Relaxed structures from a DFT study of a vacancy of Sr next to interstitial H in SrTiO3 (I4/mcm)

They can include metastable forms, forms that only their symmetry keeps from distorting, and reference structures, such as a clean host or a free molecule. Many lattices were held, and may come from another functional. Learned potentials proposed many of the starting structures, and made any amorphous part.

A supercell with the defect (1 H, 78 O, 25 Sr and 26 Ti atoms, net moment 1 μB), relaxed in HSE06:
130
Lattice="11.0356 -5.5178 0 8.2767 8.2767 3.913 -2.7588 2.759 11.7386" pbc="T T T"
O 8.269 -2.773 1.93
O 5.521 0.12 1.925
O 10.984 0.158 1.906
O 2.81 2.719 1.922
Sr 11.042 -2.825 2.028
Sr 2.772 -0.008 1.994
Sr 8.28 -0.024 2.023
Sr 5.508 2.758 2.021
O 4.219 -1.413 3.794
O 9.723 -1.397 3.837
O 12.471 -1.284 3.797
O 9.731 4.103 3.814
O 15.268 4.115 3.831
O 6.974 4.237 3.794
O 12.488 4.25 3.845
O 9.59 -4.156 3.919
O 6.962 -1.26 3.858
O 4.08 1.354 3.949
O 15.125 1.358 3.943
O 1.34 1.465 3.909
O 6.838 1.483 3.94
O 12.368 1.48 3.908
Ti 13.808 2.709 3.946
O 4.214 4.118 3.854
O 9.589 6.86 3.922
O 6.845 7.015 3.905
Ti 8.294 -2.817 3.967
Ti 11.049 -0.053 3.96
Ti 5.583 0.005 3.982
O 9.598 1.359 3.973
Ti 2.756 2.697 3.973
Ti 8.316 2.748 3.999
Ti 5.536 5.466 3.979
Ti 11.052 5.479 3.972
Ti 8.292 8.225 3.988
O 8.284 -2.666 5.836
O 5.497 -0.043 5.836
O 11.072 -0.033 5.826
O 2.738 2.865 5.836
O 8.279 2.905 5.83
O 13.792 2.869 5.824
O 5.569 5.484 5.825
O 11.007 5.472 5.834
O 8.294 8.357 5.837
Sr 11.056 -2.787 5.912
Sr 2.741 -0.013 5.942
Sr 8.308 -0.03 5.901
Sr 13.83 -0.03 5.913
Sr 11.102 2.72 5.851
Sr 16.572 2.726 5.9
Sr 5.516 2.758 5.918
Sr 8.293 5.509 5.94
Sr 13.822 5.489 5.89
O 6.99 1.324 7.706
O 12.505 1.348 7.749
O 15.237 1.494 7.727
O 9.768 1.566 7.701
O 6.926 6.916 7.722
O 6.828 -1.42 7.842
O 9.591 -1.227 7.821
O 1.486 1.36 7.774
O 4.232 1.503 7.762
O 12.277 4.09 7.824
O 4.109 4.248 7.812
O 15.09 4.262 7.832
O 9.736 6.978 7.75
Ti 8.295 -2.819 7.881
Ti 5.5 -0.072 7.894
Ti 11.049 -0.034 7.882
Ti 2.78 2.704 7.889
Ti 8.227 2.661 7.927
Ti 13.827 2.696 7.866
O 1.32 4.13 7.873
O 6.856 4.088 7.852
O 9.617 4.215 7.888
Ti 5.577 5.468 7.939
Ti 11.143 5.591 7.927
Ti 8.286 8.161 7.937
O 11.007 0.134 9.748
O 13.819 2.735 9.744
O 8.287 -2.756 9.75
Sr 8.294 -0.079 9.816
Sr 2.749 -0.029 9.811
O 5.56 0.119 9.762
O 8.3 2.576 9.762
Sr 0.019 2.711 9.803
Sr 5.524 2.746 9.831
O 2.787 2.753 9.761
Sr 11.031 2.763 9.785
Sr 2.762 5.503 9.778
Sr 13.846 5.506 9.833
O 5.415 5.642 9.752
O 11.17 5.643 9.768
Sr 5.539 8.249 9.805
O 8.283 8.353 9.767
H 7.594 4.845 10.802
O 7.11 4.366 11.489
O 9.775 -1.431 11.668
O 6.997 -1.235 11.702
O 12.327 1.52 11.736
O 9.824 4.031 11.7
O 4.298 4.063 11.681
O 15.295 4.079 11.669
O 1.497 4.281 11.651
O 12.546 4.27 11.675
O 7.004 9.809 11.695
Ti 11.076 -0.071 11.791
Ti 5.535 -0.049 11.794
O 4.053 1.336 11.762
O 9.561 1.298 11.83
O 1.312 1.502 11.763
O 6.792 1.562 11.786
Ti 8.324 2.642 11.795
Ti 2.782 2.708 11.802
Ti 13.72 2.785 11.794
Ti 10.951 5.474 11.76
Ti 5.413 5.57 11.798
O 4.047 6.824 11.797
O 9.621 6.876 11.807
O 12.362 7.027 11.792
O 6.78 7.074 11.792
Ti 8.251 8.191 11.78
O 5.582 5.421 13.635
Sr 11.047 2.745 13.743
O 13.785 2.861 13.654
Sr 8.27 5.506 13.719
O 11.059 5.484 13.663
Sr 13.779 5.496 13.723
Sr 5.52 8.296 13.744
O 8.289 8.378 13.66
